Relaxed surfaces of TiTe2 (P-3m1)

Miller indices refer to the conventional cell with roughly a = 3.8 Å, c = 6.5 Å. A slab's termination, or an adsorbate's site, needn't be the most stable one. Unless it was free, the lattice is the bulk crystal's, which may come from another functional.

A (0001) slab with CH3 added as an adsorbate (CH3Te12Ti6), relaxed in r2SCAN with the first 9 atoms held:
22
Lattice="0 6.5475 0 -5.6703 3.2737 0 0 0 24.7128" pbc="T T F"
Te -1.89 1.091 5.929
Te -3.78 4.365 5.929
Te 0 4.365 5.929
Ti 0 0 7.645
Ti -1.89 3.274 7.645
Ti -3.78 6.547 7.645
Te -3.78 2.182 9.348
Te 0 2.182 9.348
Te -1.89 5.456 9.348
Te -1.828 1.128 12.828
Te -3.838 4.401 12.825
Te -5.669 7.573 12.823
Ti -2.018 3.354 14.508
Ti -3.65 6.626 14.507
Ti -5.667 9.672 14.508
Te -5.668 5.459 16.008
Te -3.777 2.185 16.288
Te -1.889 5.461 16.287
C -5.668 5.461 18.155
H -0.947 1.77 18.477
H -4.832 4.847 18.478
H -5.554 6.492 18.478
